Relaxed structures: Zn0.125Cd0.875Se/ZnTe on Zn0.125Cd0.875Se(001)

Each layer is strained to the substrate's lattice, and an alloy is one quasirandom cell.

A superlattice of the two layers (Cd20Se24Te24Zn28), relaxed in r2SCAN:
96
Lattice="8.5659 0 0 0 8.5659 0 0 0 36.5321" pbc="T T T"
Cd 4.313 0.028 0.772
Zn 8.535 0.035 0.76
Cd 4.318 4.254 0.766
Cd 8.534 4.261 0.751
Se 2.024 0.009 2.139
Se 6.539 0.121 2.249
Se 2.141 4.279 2.25
Se 6.428 4.169 2.359
Zn 6.447 2.123 3.741
Cd 2.123 6.458 3.731
Cd 6.443 6.456 3.723
Cd 2.127 2.112 3.752
Se 4.399 2.125 5.149
Se 8.453 2.14 5.184
Se 4.283 6.43 5.249
Se -0.001 6.424 5.286
Cd 4.301 0.025 6.769
Cd 8.548 0.029 6.778
Cd 4.302 4.25 6.769
Cd 8.55 4.252 6.785
Se 2.142 0.006 8.302
Se 2.138 4.279 8.329
Se 6.423 8.563 8.334
Se 6.43 4.283 8.359
Cd 2.113 2.127 9.878
Cd 6.452 2.125 9.889
Cd 2.11 6.442 9.893
Cd 6.448 6.438 9.9
Se 4.281 2.14 11.38
Se 4.286 6.423 11.415
Se 0.001 2.034 11.478
Se 8.552 6.541 11.514
Cd 4.311 0.017 12.947
Zn 8.542 0.028 12.922
Cd 4.316 4.263 12.94
Cd 8.54 4.27 12.922
Se 2.024 0.006 14.308
Se 6.543 0.118 14.409
Se 2.141 4.281 14.424
Se 6.432 4.166 14.524
Cd 2.126 2.108 15.92
Zn 6.451 2.113 15.909
Cd 2.121 6.462 15.901
Cd 6.448 6.458 15.878
Se 4.4 2.116 17.325
Se 8.456 2.133 17.371
Se 4.292 6.442 17.422
Se 8.56 6.429 17.471
Zn 4.312 0.022 18.698
Zn 8.541 0.023 18.716
Zn 4.311 4.26 18.668
Zn 8.539 4.258 18.704
Te 2.148 0.025 20.203
Te 2.151 4.257 20.188
Te 6.415 4.278 20.245
Te 6.421 0.003 20.261
Zn 2.144 6.422 21.714
Zn 2.144 2.143 21.766
Zn 6.422 2.143 21.78
Zn 6.422 6.422 21.775
Te 0.005 2.141 23.304
Te 4.279 2.141 23.308
Te 0.016 6.421 23.285
Te 4.268 6.422 23.289
Zn 0.007 4.286 24.836
Zn 4.279 4.286 24.837
Zn 0.007 8.559 24.836
Zn 4.279 8.559 24.837
Te 2.144 4.282 26.374
Te 6.425 4.283 26.366
Te 2.144 8.565 26.377
Te 6.425 8.563 26.369
Zn 2.144 2.142 27.913
Zn 6.423 2.142 27.91
Zn 2.144 6.421 27.91
Zn 6.422 6.421 27.907
Te 0.001 2.144 29.439
Te 0.001 6.418 29.43
Te 4.283 6.415 29.445
Te 4.282 2.148 29.453
Zn 0.002 4.287 30.974
Zn 4.279 4.287 31.004
Zn 0.002 8.558 30.957
Zn 4.277 8.559 30.972
Te 2.12 4.296 32.535
Te 6.443 4.293 32.52
Te 2.133 8.553 32.498
Te 6.429 8.558 32.482
Zn 2.111 2.127 34.03
Zn 6.449 2.128 34.017
Zn 2.108 6.44 34.083
Zn 6.446 6.442 34.052
Te 4.285 2.14 35.488
Te 4.294 6.425 35.547
Te 8.557 2.048 35.589
Te 8.541 6.526 35.647
